Relaxed structures from a DFT study of the etch step (*O)3SiF + CHF3(g) → (*O)2SiF2 + *OCHF2 (CHF3 breaking the Si-O back bond) on α-cristobalite SiO2(101) with 4.9 F per nm²

They can include metastable forms, forms that only their symmetry keeps from distorting, and reference structures, such as a clean host or a free molecule. Many lattices were held, and may come from another functional. Learned potentials proposed many of the starting structures, and made any amorphous part.

A slab (1 C, 11 F, 9 H, 56 O and 32 Si atoms), relaxed in r2SCAN+rVV10 with the first 40 atoms held:
109
Lattice="12.8567 0 0 -2.0524 12.6918 0 0 0 22.5" pbc="T T F"
H 7.08 2.814 6
H 3.353 5.987 6
H -0.375 9.16 6
H 8.755 12.333 6
H 1.73 0.184 6.474
H 10.859 3.357 6.474
H 7.132 6.53 6.474
H 3.405 9.703 6.474
O 5.86 1.102 7.332
O 2.133 4.275 7.332
O 11.262 7.448 7.332
O 7.535 10.621 7.332
Si 6.589 2.542 7.355
Si 2.862 5.715 7.355
Si -0.866 8.888 7.355
Si 8.264 12.061 7.355
Si 2.254 0.294 7.843
O 9.266 0.518 7.774
Si 11.383 3.467 7.843
O 5.539 3.691 7.774
Si 7.656 6.64 7.843
O 1.812 6.864 7.774
Si 3.929 9.813 7.843
O 10.942 10.037 7.774
O 0 2.816 7.898
O 9.129 5.989 7.898
O 5.402 9.162 7.898
O 1.675 12.335 7.898
Si 5.232 0.017 8.345
O 2.383 1.84 8.29
Si 1.505 3.19 8.345
O 11.512 5.013 8.29
Si 10.634 6.363 8.345
O 7.785 8.186 8.29
Si 6.907 9.536 8.345
O 4.058 11.358 8.29
O 7.806 2.577 8.414
O 4.078 5.75 8.414
O 0.351 8.923 8.414
O 9.48 12.096 8.414
Si 5.375 4.893 8.845
Si 1.647 8.058 8.844
Si 10.771 11.237 8.843
Si 9.101 1.711 8.852
O 10.407 2.664 8.859
O 6.679 5.848 8.866
O 2.951 9.02 8.871
O -0.773 12.184 8.868
O 1.585 3.897 9.796
O 10.725 7.046 9.807
O 6.936 10.162 9.841
O 5.253 0.602 9.862
O 5.181 4.292 10.33
O 1.447 7.396 10.301
O 10.489 10.665 10.324
O 8.932 1.112 10.354
O 9.193 5.524 11.22
Si 4.645 0.348 11.339
O 0.462 2.117 11.254
Si 1.078 3.603 11.294
Si 10.126 6.835 11.284
Si 6.409 9.918 11.345
O 1.791 11.635 11.328
O 5.626 8.502 11.368
Si 9.708 1.494 11.72
O 3.673 1.574 11.724
O -0.051 4.669 11.724
O 9.191 8.075 11.683
O 11.147 0.776 11.78
O 9.855 3.098 11.816
O 7.306 3.807 11.846
Si 5.829 4.46 11.803
Si 2.03 7.584 11.796
O -0.285 10.042 11.751
Si -1.694 10.819 11.783
O 5.428 11.127 11.772
O 3.524 6.978 11.897
O 2.091 9.147 12.148
O -1.408 12.363 12.148
Si 12.668 1.037 12.244
Si 8.815 4.278 12.151
O 5.944 6.022 12.203
O 2.3 3.71 12.344
Si 5.033 7.345 12.319
Si 1.185 10.461 12.259
O 11.305 6.708 12.375
O 7.597 9.961 12.428
O 5.805 0.273 12.479
Si 3.547 2.789 12.784
O 4.891 3.669 12.846
Si -0.241 5.87 12.788
O 1.063 6.809 12.823
Si 8.941 9.182 12.825
O 10.187 10.192 12.899
O 8.822 0.992 13.006
Si 4.588 11.696 13.01
F 3.615 10.567 13.516
F -0.099 1.589 13.711
F 8.943 4.698 13.662
F 1.046 10.987 13.736
F 5.079 7.857 13.806
F 3.289 2.21 14.219
F -0.456 5.284 14.225
F 8.76 8.505 14.227
C 9.345 1.027 14.278
F 5.384 11.993 14.325
F 10.142 2.12 14.43
F 8.085 12.638 14.48
H 8.557 1.056 15.026
